Relaxed structures: P42/nmc HfO2(101) on I41/a SrAu2O4(100)

3 cells of HfO2(101) on 1 of SrAu2O4(100), with [10-1] along [010]; the film is strained by −1.4% and −4.6% in the plane and +5.8% along its normal. The learned potential PET-MAD placed the film on the substrate, for up to three pairs of terminations. DFT then relaxed up to 6 Å on each side of the interface, with the rest of the substrate held and the rest of the film rigid, and the same atoms of each slab alone.

The interface (24 Au, 42 Hf, 132 O and 12 Sr atoms), relaxed in r2SCAN+rVV10:
210
Lattice="6.1756 0 0 0 10.201 0 0 0 53.76" pbc="T T F"
O 0.914 8 6.891
Au 6.035 6.366 7.128
O 5.31 4.56 7.336
O 4.328 7.287 7.542
O 1.248 0.521 7.88
Sr 6.114 2.442 8.499
Au 1.55 8.918 8.537
Sr 3.256 5.217 8.584
Au 4.583 8.946 8.578
O 1.825 7.109 9.446
O 4.748 0.519 9.462
O 0.998 4.581 9.834
O 3.986 3.057 9.852
Au 3.018 1.291 10.056
Au 0.085 6.352 10.081
O 5.341 8.123 10.329
O 2.163 9.704 10.298
O 1.278 2.072 10.683
O 4.486 5.605 10.709
Sr 0 0.019 11.599
Au 1.546 3.822 11.608
Au 4.639 3.819 11.607
Sr 3.086 7.666 11.625
O 4.836 2.052 12.536
O 1.748 5.599 12.536
O 0.922 8.149 12.954
O 4.01 9.703 12.954
Au 3.088 1.275 13.158
Au 0 6.376 13.158
O 2.166 3.049 13.362
O 5.253 4.602 13.362
O 1.34 0.498 13.78
O 4.428 7.152 13.78
Sr 0 2.55 14.702
Sr 3.088 5.101 14.702
Au 1.544 8.926 14.702
Au 4.632 8.926 14.702
O 4.836 0.498 15.624
O 1.748 7.152 15.624
O 4.01 3.049 16.042
O 0.922 4.602 16.042
Au 3.088 1.275 16.246
Au 0 6.376 16.246
O 5.253 8.149 16.45
O 2.166 9.703 16.45
O 1.34 2.052 16.867
O 4.428 5.599 16.867
Sr 0 0 17.79
Au 1.544 3.825 17.79
Au 4.632 3.825 17.79
Sr 3.088 7.651 17.79
O 4.836 2.052 18.712
O 1.748 5.599 18.712
O 0.922 8.149 19.129
O 4.01 9.703 19.129
Au 3.088 1.275 19.333
Au 0 6.376 19.333
O 2.166 3.049 19.537
O 5.253 4.602 19.537
O 1.355 0.474 19.918
O 4.448 7.168 19.977
Sr 6.13 2.604 20.784
Sr 3.099 5.132 20.932
Au 1.579 8.917 20.858
Au 4.683 8.945 20.882
O 4.919 0.533 21.784
O 1.785 7.172 21.852
Au 3.155 1.298 22.332
O 4.053 3.132 22.322
O 0.954 4.629 22.266
Au 0.049 6.407 22.517
O 2.289 9.704 22.539
O 1.308 1.944 22.648
O 5.329 8.201 22.65
O 4.452 5.712 23.137
Sr 0.072 0.139 23.915
Au 1.285 3.483 23.867
Sr 3.186 7.718 24
Au 4.408 3.977 24.126
O 1.465 5.142 24.926
O 4.459 2.214 25.041
Au 3.006 0.79 25.227
O 1.36 1.958 25.237
O 1.824 9.346 25.5
O 4.442 9.711 25.467
O 4.85 4.844 26.016
O 3.004 6.859 26.348
O 5.815 8.2 26.704
O 2.821 3.221 26.808
Hf 1.966 5.033 26.813
O 5.735 1.51 27.023
Hf 4.744 3.192 27.338
Hf 1.667 8.231 27.289
Hf 4.828 6.569 27.403
Hf 1.51 1.842 27.493
Hf 5.048 9.914 27.485
O 0.583 3.691 27.686
O 0.783 6.38 27.749
O 0.978 10.012 28.002
O 3.49 1.254 28.208
O 3.605 8.421 28.204
O 3.606 5.085 28.295
O 4.934 3.186 29.478
O 5.052 6.726 29.503
O 5.061 10.004 29.583
O 1.342 1.673 29.661
O 1.459 8.254 29.721
O 1.492 4.935 29.974
Hf 3.752 1.524 30.234
Hf 3.641 4.916 30.33
Hf 3.744 8.335 30.282
Hf 0.696 10.034 30.542
Hf 0.585 3.284 30.637
Hf 0.645 6.633 30.61
O 2.813 10.056 30.947
O 2.859 3.17 31.049
O 2.915 6.668 31.075
O 5.531 1.532 31.403
O 5.475 4.928 31.405
O 5.548 8.355 31.419
O 0.808 3.24 32.665
O 0.808 6.64 32.665
O 0.808 10.041 32.665
O 3.457 1.534 32.994
O 3.457 4.934 32.994
O 3.457 8.334 32.994
Hf 5.677 1.538 33.485
Hf 5.677 4.939 33.485
Hf 5.677 8.339 33.485
Hf 2.637 3.235 33.709
Hf 2.637 6.635 33.709
Hf 2.637 10.035 33.709
O 4.866 3.24 34.212
O 4.866 6.64 34.212
O 4.866 10.04 34.212
O 1.331 1.532 34.53
O 1.331 4.933 34.53
O 1.331 8.333 34.53
O 2.807 3.24 35.766
O 2.807 6.64 35.766
O 2.807 10.041 35.766
O 5.456 1.534 36.095
O 5.456 4.934 36.095
O 5.456 8.334 36.095
Hf 1.5 1.538 36.586
Hf 1.5 4.939 36.586
Hf 1.5 8.339 36.586
Hf 4.636 3.235 36.809
Hf 4.636 6.635 36.809
Hf 4.636 10.035 36.809
O 0.689 3.24 37.313
O 0.689 6.64 37.313
O 0.689 10.04 37.313
O 3.33 1.532 37.631
O 3.33 4.933 37.631
O 3.33 8.333 37.631
O 4.806 3.24 38.867
O 4.806 6.64 38.867
O 4.806 10.041 38.867
O 1.279 1.534 39.196
O 1.279 4.934 39.196
O 1.279 8.334 39.196
Hf 3.499 1.538 39.687
Hf 3.499 4.939 39.687
Hf 3.499 8.339 39.687
Hf 0.459 3.235 39.91
Hf 0.459 6.635 39.91
Hf 0.459 10.035 39.91
O 2.688 3.24 40.414
O 2.688 6.64 40.414
O 2.688 10.04 40.414
O 5.329 1.532 40.732
O 5.329 4.933 40.732
O 5.329 8.333 40.732
O 0.601 3.233 41.971
O 0.601 6.634 41.971
O 0.601 10.034 41.971
O 3.303 1.537 42.287
O 3.303 4.938 42.287
O 3.303 8.338 42.287
Hf 5.513 1.535 42.834
Hf 5.513 4.936 42.834
Hf 5.513 8.336 42.834
Hf 2.437 3.237 42.971
Hf 2.437 6.638 42.971
Hf 2.437 10.038 42.971
O 4.669 3.236 43.576
O 4.669 6.636 43.576
O 4.669 10.037 43.576
O 1.188 1.535 43.81
O 1.188 4.935 43.81
O 1.188 8.335 43.81
O 2.59 3.235 45.019
O 2.59 6.635 45.019
O 2.59 10.036 45.019
O 5.373 1.537 45.298
O 5.373 4.937 45.298
O 5.373 8.337 45.298
Hf 1.382 1.535 45.929
Hf 4.423 3.237 45.939
Hf 1.382 4.935 45.929
Hf 4.423 6.637 45.939
Hf 1.382 8.335 45.929
Hf 4.423 10.038 45.939
O 0.515 3.236 46.715
O 0.515 6.636 46.715
O 0.515 10.037 46.715
O 3.315 1.535 46.835
O 3.315 4.936 46.835
O 3.315 8.336 46.835

The strained slab of P42/nmc HfO2(101) alone (42 Hf and 84 O atoms), relaxed in r2SCAN+rVV10:
126
Lattice="6.1756 0 0 0 10.201 0 0 0 33.6" pbc="T T F"
O 2.841 3.249 6.62
O 2.841 6.663 6.62
O 5.583 4.956 6.735
O 2.821 10.056 6.747
O 5.652 1.567 6.87
O 5.652 8.346 6.87
Hf 1.765 4.957 7.3
Hf 1.671 1.578 7.649
Hf 4.764 3.274 7.608
Hf 4.765 6.639 7.608
Hf 1.671 8.335 7.648
Hf 4.72 10.057 7.613
O 0.803 3.362 8.214
O 0.803 6.55 8.213
O 0.766 10.057 8.259
O 3.548 1.599 8.506
O 3.469 4.956 8.476
O 3.549 8.313 8.506
O 4.951 3.287 9.711
O 4.951 6.627 9.711
O 4.929 10.057 9.708
O 1.435 1.58 9.924
O 1.435 8.332 9.924
O 1.499 4.957 10.178
Hf 3.699 1.557 10.555
Hf 3.647 4.956 10.553
Hf 3.699 8.354 10.555
Hf 0.606 3.274 10.734
Hf 0.606 6.639 10.734
Hf 0.616 10.057 10.7
O 2.795 10.056 11.212
O 2.856 3.22 11.279
O 2.857 6.691 11.279
O 5.522 1.541 11.562
O 5.485 4.958 11.585
O 5.522 8.374 11.563
O 0.79 3.26 12.817
O 0.79 6.66 12.817
O 0.79 10.06 12.817
O 3.439 1.553 13.146
O 3.439 4.954 13.146
O 3.439 8.354 13.146
Hf 5.658 1.558 13.637
Hf 5.658 4.958 13.637
Hf 5.658 8.359 13.637
Hf 2.619 3.254 13.861
Hf 2.619 6.655 13.861
Hf 2.619 10.055 13.861
O 4.847 3.259 14.364
O 4.847 6.66 14.364
O 4.847 10.06 14.364
O 1.312 1.552 14.682
O 1.312 4.952 14.682
O 1.312 8.353 14.682
O 2.788 3.26 15.918
O 2.788 6.66 15.918
O 2.788 10.06 15.918
O 5.437 1.553 16.247
O 5.437 4.954 16.247
O 5.437 8.354 16.247
Hf 1.481 1.558 16.738
Hf 1.481 4.958 16.738
Hf 1.481 8.359 16.738
Hf 4.617 3.254 16.961
Hf 4.617 6.655 16.961
Hf 4.617 10.055 16.961
O 0.67 3.259 17.465
O 0.67 6.66 17.465
O 0.67 10.06 17.465
O 3.311 1.552 17.783
O 3.311 4.952 17.783
O 3.311 8.353 17.783
O 4.787 3.26 19.019
O 4.787 6.66 19.019
O 4.787 10.06 19.019
O 1.261 1.553 19.348
O 1.261 4.954 19.348
O 1.261 8.354 19.348
Hf 3.48 1.558 19.839
Hf 3.48 4.958 19.839
Hf 3.48 8.359 19.839
Hf 0.441 3.254 20.062
Hf 0.441 6.655 20.062
Hf 0.441 10.055 20.062
O 2.669 3.259 20.566
O 2.669 6.66 20.566
O 2.669 10.06 20.566
O 5.31 1.552 20.884
O 5.31 4.952 20.884
O 5.31 8.353 20.884
O 0.582 3.253 22.123
O 0.582 6.653 22.123
O 0.582 10.054 22.123
O 3.284 1.557 22.439
O 3.284 4.957 22.439
O 3.284 8.357 22.439
Hf 5.495 1.555 22.986
Hf 5.495 4.955 22.986
Hf 5.495 8.355 22.986
Hf 2.418 3.257 23.123
Hf 2.418 6.657 23.123
Hf 2.418 10.058 23.123
O 4.65 3.256 23.728
O 4.65 6.656 23.728
O 4.65 10.056 23.728
O 1.17 1.554 23.962
O 1.17 4.955 23.962
O 1.17 8.355 23.962
O 2.571 3.254 25.171
O 2.571 6.655 25.171
O 2.571 10.055 25.171
O 5.355 1.556 25.45
O 5.355 4.957 25.45
O 5.355 8.357 25.45
Hf 1.363 1.554 26.082
Hf 4.404 3.257 26.091
Hf 1.363 4.955 26.082
Hf 4.404 6.657 26.091
Hf 1.363 8.355 26.082
Hf 4.404 10.057 26.091
O 0.497 3.256 26.867
O 0.497 6.656 26.867
O 0.497 10.056 26.867
O 3.297 1.555 26.987
O 3.297 4.955 26.987
O 3.297 8.356 26.987
